Relaxed structures: Tl(0001) on CaO(001) (rock salt structure)

The metal film is strained to fit the substrate, and the learned potential PET-MAD placed it. DFT then relaxed the substrate's upper half and the film's two nearest planes, with the rest of the film rigid.

The interface (44 Ca, 44 O and 48 Tl atoms), relaxed in r2SCAN+rVV10:
136
Lattice="3.3798 10.1394 0 -10.1394 6.7596 0 0 0 29.7995" pbc="T T F"
O 0 -0.001 5.522
Ca -1.69 1.689 5.5
O -3.38 3.379 5.522
O 0 3.379 5.522
Ca -5.07 5.069 5.5
Ca -1.69 5.069 5.5
Ca 1.69 5.069 5.5
O -6.76 6.759 5.522
O -3.38 6.759 5.522
O 0 6.759 5.522
Ca -8.45 8.449 5.5
Ca -5.07 8.449 5.5
Ca -1.69 8.449 5.5
Ca 1.69 8.449 5.5
O -6.76 10.139 5.522
O -3.38 10.139 5.522
O 0 10.139 5.522
Ca -5.07 11.829 5.5
Ca -1.69 11.829 5.5
O -6.76 13.518 5.522
O -3.38 13.519 5.522
Ca -5.07 15.209 5.5
Ca 0 0 7.859
O -1.69 1.69 7.859
Ca -3.38 3.38 7.859
Ca 0 3.38 7.859
O -5.07 5.07 7.859
O -1.69 5.07 7.859
O 1.69 5.07 7.859
Ca -6.76 6.76 7.859
Ca -3.38 6.76 7.859
Ca 0 6.76 7.859
O -8.45 8.45 7.859
O -5.07 8.45 7.859
O -1.69 8.45 7.859
O 1.69 8.45 7.859
Ca -6.76 10.139 7.859
Ca -3.38 10.139 7.859
Ca 0 10.139 7.859
O -5.07 11.829 7.859
O -1.69 11.829 7.859
Ca -6.76 13.519 7.859
Ca -3.38 13.519 7.859
O -5.07 15.209 7.859
Ca 1.686 5.069 10.25
Ca -5.065 11.831 10.249
Ca -1.694 1.69 10.259
O -3.379 3.382 10.276
O 0.004 3.369 10.277
Ca -5.064 5.068 10.261
Ca -1.692 5.068 10.252
O -10.132 6.757 10.286
O -6.762 6.762 10.29
O -3.389 6.761 10.277
O 0.001 6.757 10.267
Ca -1.687 8.45 10.251
Ca 1.683 8.443 10.258
Ca -8.45 8.453 10.259
Ca -5.062 8.455 10.259
O -6.759 10.13 10.277
O -3.381 10.139 10.267
O 0.008 10.138 10.272
Ca -1.684 11.831 10.251
O -6.758 13.524 10.274
O -3.38 13.531 10.277
Ca -5.071 15.203 10.259
O -1.682 1.677 12.611
Ca -0.008 3.393 12.642
O -5.078 5.082 12.63
O -1.692 5.066 12.573
Ca -0.02 6.743 12.636
Ca -6.751 6.763 12.627
Ca -3.358 6.764 12.64
O 1.684 8.434 12.615
O -5.062 8.463 12.643
O -1.689 8.452 12.571
Ca -0.011 10.136 12.641
Ca 3.36 10.128 12.628
Ca -6.747 10.172 12.631
Ca -3.35 10.164 12.63
O -8.447 11.822 12.572
O -5.064 11.834 12.569
O -1.684 11.835 12.566
Ca -6.774 13.49 12.633
Ca -3.37 13.501 12.641
Ca -3.374 3.377 12.656
O -8.442 8.446 12.653
O -5.079 15.206 12.65
Tl -8.145 8.393 15.398
Tl -4.813 8.889 15.433
Tl -5.418 15.161 15.421
Tl -5.507 5.555 15.52
Tl -1.285 0.969 15.613
Tl 1.321 7.82 15.578
Tl -1.343 9.91 15.841
Tl -6.944 11.713 15.794
Tl -0.113 4.244 15.93
Tl -2.253 6.651 15.885
Tl -3.618 12.309 15.854
Tl -3.571 3.119 16.05
Tl -9.297 7.051 18.37
Tl -5.964 7.847 18.365
Tl -7.001 13.857 18.41
Tl -3.683 14.647 18.446
Tl -3.697 5.342 18.539
Tl -0.211 6.262 18.488
Tl -2.637 8.698 18.528
Tl 0.841 9.591 18.472
Tl -8.212 10.354 18.525
Tl -4.914 11.186 18.532
Tl -1.441 2.782 18.566
Tl -1.543 12.027 18.592
Tl -3.458 3.229 21.151
Tl -0.078 4.074 21.151
Tl -5.711 5.764 21.151
Tl -2.331 6.609 21.151
Tl 1.048 7.454 21.151
Tl -7.964 8.299 21.151
Tl -4.585 9.144 21.151
Tl -1.205 9.989 21.151
Tl 2.175 10.834 21.151
Tl -6.838 11.679 21.151
Tl -3.458 12.524 21.151
Tl -5.711 15.059 21.151
Tl -1.58 2.666 23.909
Tl -3.833 5.201 23.909
Tl -0.454 6.046 23.909
Tl -9.466 6.891 23.909
Tl -6.087 7.736 23.909
Tl -2.707 8.581 23.909
Tl 0.673 9.426 23.909
Tl -8.34 10.271 23.909
Tl -4.96 11.116 23.909
Tl -1.58 11.96 23.909
Tl -7.213 13.65 23.909
Tl -3.833 14.495 23.909

The strained film alone (48 Tl atoms), relaxed in r2SCAN+rVV10:
48
Lattice="3.3798 10.1394 0 -10.1394 6.7596 0 0 0 29.7995" pbc="T T F"
Tl 1.084 7.516 15.733
Tl -7.972 8.299 15.746
Tl -4.618 9.122 15.738
Tl -5.692 15.097 15.725
Tl -3.474 3.235 15.815
Tl -0.079 4.132 15.82
Tl -5.703 5.748 15.768
Tl -2.306 6.617 15.805
Tl -1.231 9.985 15.808
Tl 2.157 10.886 15.769
Tl -6.853 11.689 15.782
Tl -3.482 12.491 15.813
Tl -1.45 2.809 18.526
Tl -3.694 5.343 18.522
Tl -0.295 6.209 18.5
Tl -9.33 7.033 18.504
Tl -5.964 7.872 18.5
Tl -2.594 8.721 18.509
Tl 0.812 9.567 18.511
Tl -8.206 10.407 18.52
Tl -4.839 11.236 18.512
Tl -1.45 12.096 18.525
Tl -7.063 13.804 18.486
Tl -3.704 14.636 18.511
Tl -3.458 3.229 21.151
Tl -0.078 4.074 21.151
Tl -5.711 5.764 21.151
Tl -2.331 6.609 21.151
Tl 1.048 7.454 21.151
Tl -7.964 8.299 21.151
Tl -4.585 9.144 21.151
Tl -1.205 9.989 21.151
Tl 2.175 10.834 21.151
Tl -6.838 11.679 21.151
Tl -3.458 12.524 21.151
Tl -5.711 15.059 21.151
Tl -1.58 2.666 23.909
Tl -3.833 5.201 23.909
Tl -0.454 6.046 23.909
Tl -9.466 6.891 23.909
Tl -6.087 7.736 23.909
Tl -2.707 8.581 23.909
Tl 0.673 9.426 23.909
Tl -8.34 10.271 23.909
Tl -4.96 11.116 23.909
Tl -1.58 11.96 23.909
Tl -7.213 13.65 23.909
Tl -3.833 14.495 23.909

The substrate's slab alone (44 Ca and 44 O atoms), relaxed in r2SCAN+rVV10:
88
Lattice="3.3798 10.1394 0 -10.1394 6.7596 0 0 0 29.7995" pbc="T T F"
O 0 -0.001 5.522
Ca -1.69 1.689 5.5
O -3.38 3.379 5.522
O 0 3.379 5.522
Ca -5.07 5.069 5.5
Ca -1.69 5.069 5.5
Ca 1.69 5.069 5.5
O -6.76 6.759 5.522
O -3.38 6.759 5.522
O 0 6.759 5.522
Ca -8.45 8.449 5.5
Ca -5.07 8.449 5.5
Ca -1.69 8.449 5.5
Ca 1.69 8.449 5.5
O -6.76 10.139 5.522
O -3.38 10.139 5.522
O 0 10.139 5.522
Ca -5.07 11.829 5.5
Ca -1.69 11.829 5.5
O -6.76 13.518 5.522
O -3.38 13.519 5.522
Ca -5.07 15.209 5.5
Ca 0 0 7.859
O -1.69 1.69 7.859
Ca -3.38 3.38 7.859
Ca 0 3.38 7.859
O -5.07 5.07 7.859
O -1.69 5.07 7.859
O 1.69 5.07 7.859
Ca -6.76 6.76 7.859
Ca -3.38 6.76 7.859
Ca 0 6.76 7.859
O -8.45 8.45 7.859
O -5.07 8.45 7.859
O -1.69 8.45 7.859
O 1.69 8.45 7.859
Ca -6.76 10.139 7.859
Ca -3.38 10.139 7.859
Ca 0 10.139 7.859
O -5.07 11.829 7.859
O -1.69 11.829 7.859
Ca -6.76 13.519 7.859
Ca -3.38 13.519 7.859
O -5.07 15.209 7.859
O 0 0 10.268
Ca -1.69 1.69 10.257
O -3.38 3.38 10.268
O 0 3.38 10.268
Ca -5.07 5.07 10.257
Ca -1.69 5.07 10.257
Ca 1.69 5.07 10.257
O -6.76 6.76 10.268
O -3.38 6.76 10.268
O 0 6.76 10.268
Ca -8.45 8.449 10.257
Ca -5.07 8.449 10.257
Ca -1.69 8.449 10.257
Ca 1.69 8.449 10.257
O -6.76 10.139 10.268
O -3.38 10.139 10.268
O 0 10.139 10.268
Ca -5.07 11.829 10.257
Ca -1.69 11.829 10.257
O -6.76 13.519 10.268
O -3.38 13.519 10.268
Ca -5.07 15.209 10.257
Ca 0 0 12.62
O -1.69 1.69 12.596
Ca -3.38 3.38 12.62
Ca 0 3.38 12.62
O -5.07 5.069 12.596
O -1.69 5.07 12.596
O 1.69 5.07 12.596
Ca -6.76 6.76 12.62
Ca -3.38 6.759 12.62
Ca 0 6.759 12.62
O -8.45 8.449 12.596
O -5.07 8.449 12.596
O -1.69 8.449 12.596
O 1.69 8.449 12.596
Ca -6.76 10.139 12.62
Ca -3.38 10.139 12.62
Ca 0 10.139 12.62
O -5.07 11.829 12.596
O -1.69 11.829 12.596
Ca -6.76 13.519 12.62
Ca -3.38 13.519 12.62
O -5.07 15.209 12.596

The strained film alone (48 Tl atoms), relaxed in r2SCAN+rVV10:
48
Lattice="3.3798 10.1394 0 -10.1394 6.7596 0 0 0 29.7995" pbc="T T F"
Tl -3.446 3.267 15.077
Tl -0.066 4.112 15.077
Tl -5.699 5.802 15.077
Tl -2.319 6.647 15.077
Tl 1.061 7.492 15.077
Tl -7.952 8.337 15.077
Tl -4.572 9.182 15.077
Tl -1.192 10.027 15.077
Tl 2.187 10.872 15.077
Tl -6.825 11.717 15.077
Tl -3.446 12.562 15.077
Tl -5.699 15.097 15.077
Tl -1.432 2.898 17.799
Tl -3.685 5.432 17.799
Tl -0.305 6.277 17.799
Tl -9.318 7.122 17.799
Tl -5.938 7.967 17.799
Tl -2.559 8.812 17.799
Tl 0.821 9.657 17.799
Tl -8.192 10.502 17.799
Tl -4.812 11.347 17.799
Tl -1.432 12.192 17.799
Tl -7.065 13.882 17.799
Tl -3.685 14.727 17.799
Tl -3.451 3.288 20.42
Tl -0.071 4.133 20.42
Tl -5.704 5.822 20.42
Tl -2.325 6.667 20.42
Tl 1.055 7.512 20.42
Tl -7.958 8.357 20.42
Tl -4.578 9.202 20.42
Tl -1.198 10.047 20.42
Tl 2.182 10.892 20.42
Tl -6.831 11.737 20.42
Tl -3.451 12.582 20.42
Tl -5.704 15.117 20.42
Tl -1.574 2.724 23.179
Tl -3.827 5.259 23.179
Tl -0.447 6.104 23.179
Tl -9.46 6.949 23.179
Tl -6.08 7.794 23.179
Tl -2.7 8.639 23.179
Tl 0.68 9.484 23.179
Tl -8.333 10.329 23.179
Tl -4.953 11.174 23.179
Tl -1.574 12.019 23.179
Tl -7.206 13.709 23.179
Tl -3.827 14.554 23.179
